Relaxed structures from a DFT study of an O vacancy holding one H in amorphous In-Ga-Zn oxide (In:Ga:Zn = 4:1:1)

They can include metastable forms and reference structures, such as a clean host or a free molecule. Learned potentials proposed many of the starting structures, and made any amorphous part.

A periodic cell (Ga12HIn48O101Zn12, charge +1), relaxed in HSE06:
174
Lattice="13.1748 0 0 0 13.1748 0 0 0 13.1748" pbc="T T T"
O 1.9 10.598 0.088
In 1.145 4.079 0.154
In 8.934 4.915 0.182
O 10.202 3.16 0.449
Ga 11.414 10.039 0.479
In 5.308 12.624 0.536
In 4.574 4.68 0.602
Ga 1.323 6.908 0.556
O 12.686 8.656 0.609
O 1.931 2.114 0.716
O 9.658 9.841 0.733
Zn 9.843 1.16 0.965
O 2.525 5.397 1.032
O 9.899 6.733 1.017
Ga 7 2.345 1.093
Zn 0.712 11.891 1.058
O 3.883 8.466 1.265
O 7.274 8.107 1.514
Ga 3.037 10.078 1.518
In 11.608 2.973 1.946
O 12.277 10.898 1.873
O 4.348 11.299 1.923
O 11.4 0.958 2.145
O 5.657 3.19 2.107
O 8.388 1.789 2.16
O 8.192 5.007 2.219
O 1.341 7.56 2.228
O 4.852 5.897 2.27
Ga 0.221 9.093 2.403
In 8.774 10.671 2.434
O 5.692 0.414 2.454
O 0.253 3.692 2.487
In 5.464 7.983 2.532
In 8.73 7.077 2.724
O 1.633 10.31 2.728
In 1.426 1.885 2.754
O 0.805 13.068 2.75
H 6.58 10.156 2.877
In 2.832 6.438 3.113
Ga 4.937 1.85 3.323
In 6.381 4.857 3.314
In 11.845 12.458 3.257
In 8.052 0.206 3.396
O 3.26 2.562 3.394
O 9.141 8.933 3.633
O 6.049 9.825 3.624
Zn 9.303 4.221 3.653
O 9.855 12.15 3.771
In 5.132 11.828 3.867
O 10.962 3.375 3.959
O 12.612 8.521 3.954
O 6.77 6.977 4.069
O 9.794 6.134 4.314
O 4.019 7.772 4.283
In 1.646 11.876 4.315
O 3.498 12.852 4.526
O 1.804 5.371 4.567
In 12.842 4.164 4.671
O 7.732 4.21 4.808
O 6.786 12.623 4.825
O 0.932 2.455 4.857
O 4.809 4.725 4.925
O 12.741 11.41 4.92
O 5.554 2.083 5.016
In 11.23 7.367 5.007
In 7.56 8.822 5.013
In 2.949 3.655 5.112
O 8.797 1.057 5.461
O 2.152 10.211 5.526
In 5.242 6.6 5.705
In 0.262 9.39 5.697
Zn 9.262 12.168 5.654
O 12.411 5.804 5.867
Zn 6.215 3.74 5.954
Zn 8.611 5.699 5.975
O 8.164 10.548 6.009
In 3.785 9.157 6.131
O 4.816 11.053 6.218
O 1.383 13.074 6.179
In 6.756 0.944 6.329
In 10.152 2.398 6.257
Ga 0.477 1.519 6.39
O 5.907 8.533 6.447
O 11.433 8.83 6.432
O 8.714 7.696 6.481
O 12.078 3.212 6.631
O 11.95 0.748 6.66
In 1.577 6.048 6.748
In 3.468 12.675 6.672
O 2.157 4.037 6.931
O 6.731 5.711 7.02
O 3.614 7.008 7.005
O 0.794 7.89 7.049
In 12.411 11.957 6.989
O 9.481 4.271 7.208
O 10.339 11.631 7.207
In 9.609 9.563 7.292
In 6.523 10.852 7.43
O 4.983 0.616 7.609
O 6.571 2.794 7.611
In 11.701 4.872 7.844
O 0.272 10.383 7.833
O 7.45 12.788 7.861
In 7.202 7.658 8.034
O 9.822 1.362 8.267
O 0.84 1.678 8.262
O 3.288 9.302 8.288
In 12.366 8.262 8.404
Zn 4.787 2.418 8.478
In 7.659 4.369 8.531
O 7.792 9.601 8.536
O 2.636 12.132 8.486
O 0.588 5.468 8.634
Zn 9.279 12.504 8.596
Ga 1.931 10.426 8.716
In 11.88 1.554 8.778
O 11.12 6.55 8.798
Ga 3.909 7.644 8.784
In 1.385 3.562 9.001
O 10.679 9.287 9.02
Ga 6.117 0.058 9.257
O 3.362 3.249 9.329
O 8.091 6.29 9.382
O 5.731 11.45 9.403
O 5.631 7.742 9.499
O 12.133 3.466 9.56
O 12.446 12.89 9.608
In 1.33 13.111 9.687
O 3.082 6.463 9.84
Ga 9.097 1.776 9.902
O 5.917 4.484 10.081
O 5.238 1.42 10.212
O 0.171 8.202 10.245
O 8.376 3.378 10.259
O 7.685 0.692 10.354
In 9.851 6.558 10.419
O 1.603 10.902 10.511
O 9.584 11.893 10.454
In 1.124 6.429 10.561
In 3.832 4.685 10.72
In 9.933 9.857 10.775
O 10.644 1.504 10.896
In 6.443 6.344 10.892
In 6.182 10.097 10.887
O 1.784 1.389 11.035
In 6.499 2.738 11.312
O 1.697 4.531 11.253
O 7.98 9.237 11.344
Zn 3.711 1.46 11.54
In 11.398 12.681 11.514
In 11.307 3.372 11.559
O 4.338 9.599 11.585
O 10.53 5.211 11.829
O 10.427 8.034 11.765
In 0.614 9.521 11.813
Zn 3.199 11.17 11.752
O 11.799 10.566 11.913
In 8.109 12.671 12.02
O 8.028 6.396 12.131
O 4.763 6.165 12.219
O 1.918 7.77 12.245
O 4.417 3.253 12.263
O 3.767 12.891 12.39
Zn 3.906 7.961 12.476
O 6.581 11.456 12.513
Ga 0.854 1.316 12.622
O 13.139 12.938 12.736
O 12.802 2.737 12.802
O 6.689 1.055 12.98
O 7.2 3.725 13.041
O 9.867 12.846 13.018
O 13.132 5.868 13.083
Zn 11.484 6.873 13.08
In 8.57 8.204 13.059
